Relaxed structures from a DFT study of these cases:
- TaCl5 adsorbed on a full inhibitor layer of aniline (bound by aniline → C6H6N* + ½ H2; 1.9 per nm²) on bare Ru(0001)
- the reaction TaCl5 → TaCl4* + Cl* at a full inhibitor layer of aniline (bound by aniline → C6H6N* + ½ H2; 1.9 per nm²) on bare Ru(0001)
- TaCl5 adsorbed on a full inhibitor layer of aniline (bound by aniline → C6H6N* + ½ H2; 1.9 per nm²), less one molecule per cell, on bare Ru(0001)
- the reaction TaCl5 → TaCl4* + Cl* at a full inhibitor layer of aniline (bound by aniline → C6H6N* + ½ H2; 1.9 per nm²), less one molecule per cell, on bare Ru(0001)

They can include metastable forms and reference structures, such as a clean host or a free molecule. Learned potentials proposed many of the starting structures, and made any amorphous part.

A slab (C12Cl5H12N2Ru100Ta), relaxed in r2SCAN+rVV10 with the first 50 atoms held:
132
Lattice="13.485 0 0 -6.7425 11.6784 0 0 0 22.5" pbc="T T F"
Ru 0 1.557 6
Ru 2.697 1.557 6
Ru 5.394 1.557 6
Ru 8.091 1.557 6
Ru 10.788 1.557 6
Ru -1.349 3.893 6
Ru 1.348 3.893 6
Ru 4.045 3.893 6
Ru 6.742 3.893 6
Ru 9.439 3.893 6
Ru -2.697 6.229 6
Ru 0 6.229 6
Ru 2.697 6.229 6
Ru 5.394 6.229 6
Ru 8.091 6.229 6
Ru -4.046 8.564 6
Ru -1.349 8.564 6
Ru 1.348 8.564 6
Ru 4.045 8.564 6
Ru 6.742 8.564 6
Ru -5.394 10.9 6
Ru -2.697 10.9 6
Ru 0 10.9 6
Ru 2.697 10.9 6
Ru 5.394 10.9 6
Ru 1.348 0.779 8.126
Ru 4.045 0.779 8.126
Ru 6.742 0.779 8.126
Ru 9.439 0.779 8.126
Ru 12.136 0.779 8.126
Ru 0 3.114 8.126
Ru 2.697 3.114 8.126
Ru 5.394 3.114 8.126
Ru 8.091 3.114 8.126
Ru 10.788 3.114 8.126
Ru -1.349 5.45 8.126
Ru 1.348 5.45 8.126
Ru 4.045 5.45 8.126
Ru 6.742 5.45 8.126
Ru 9.439 5.45 8.126
Ru -2.697 7.786 8.126
Ru 0 7.786 8.126
Ru 2.697 7.786 8.126
Ru 5.394 7.786 8.126
Ru 8.091 7.786 8.126
Ru -4.046 10.121 8.126
Ru -1.349 10.121 8.126
Ru 1.348 10.121 8.126
Ru 4.045 10.121 8.126
Ru 6.742 10.121 8.126
Ru -0.005 1.56 10.22
Ru 2.684 1.567 10.246
Ru -1.345 3.897 10.245
Ru 1.35 3.908 10.232
Ru 4.051 3.897 10.248
Ru 6.747 3.879 10.245
Ru -2.702 6.227 10.244
Ru 5.393 6.226 10.225
Ru -1.344 8.557 10.243
Ru -2.693 10.9 10.226
Ru 5.392 10.896 10.232
Ru 5.397 1.549 10.255
Ru 8.096 1.552 10.251
Ru 10.802 1.571 10.267
Ru 9.448 3.898 10.263
Ru 0.006 6.212 10.274
Ru 2.697 6.239 10.264
Ru 8.083 6.231 10.272
Ru -4.047 8.565 10.267
Ru 1.345 8.566 10.257
Ru 4.036 8.562 10.262
Ru 6.747 8.557 10.261
Ru -5.385 10.901 10.253
Ru -0.004 10.905 10.267
Ru 2.694 10.901 10.258
Ru 1.354 0.821 12.289
Ru 4.021 0.837 12.311
Ru 9.428 0.763 12.273
Ru 12.154 0.753 12.291
Ru 0.055 3.072 12.339
Ru 2.677 3.129 12.274
Ru 5.401 3.117 12.285
Ru 8.12 3.093 12.267
Ru 4.045 5.438 12.331
Ru 6.773 5.381 12.347
Ru 9.455 5.457 12.286
Ru -2.687 7.779 12.273
Ru 0.037 7.8 12.279
Ru 2.657 7.823 12.301
Ru 5.393 7.783 12.311
Ru 8.103 7.789 12.35
Ru -4.046 10.135 12.32
Ru -1.323 10.093 12.344
Ru 1.382 10.097 12.292
Ru 4.047 10.14 12.322
Ru 6.722 10.145 12.289
Ru 6.769 0.798 12.355
Ru 10.757 3.084 12.386
Ru -1.37 5.516 12.351
Ru 1.338 5.466 12.369
Cl 5.412 10.971 14.268
C 2.914 0.092 14.394
C 5.414 0.097 14.438
C 4.153 0.816 14.442
C 5.696 4.691 14.407
C 4.356 6.76 14.446
C 6.85 6.896 14.437
C 5.555 7.556 14.438
N 6.569 0.823 14.476
Ta -0.663 3.834 14.468
C 4.403 5.332 14.473
C 6.907 5.45 14.491
N 7.975 7.664 14.472
C -2.614 9.639 14.468
C -3.863 10.338 14.473
C -1.354 10.322 14.495
Cl -2.151 5.905 14.645
H 2.007 0.638 14.67
H 5.759 3.632 14.673
H 7.347 0.249 14.799
Cl 10.687 2.74 14.838
H 8.769 7.091 14.759
H 3.433 7.246 14.757
H -2.621 8.591 14.762
H 4.161 1.82 14.855
H 3.575 4.785 14.906
H 7.813 4.983 14.87
Cl 1.084 5.499 14.89
H 5.525 8.541 14.886
H -4.743 9.832 14.853
H -0.489 9.817 14.914
Cl 0.364 2.421 16.017
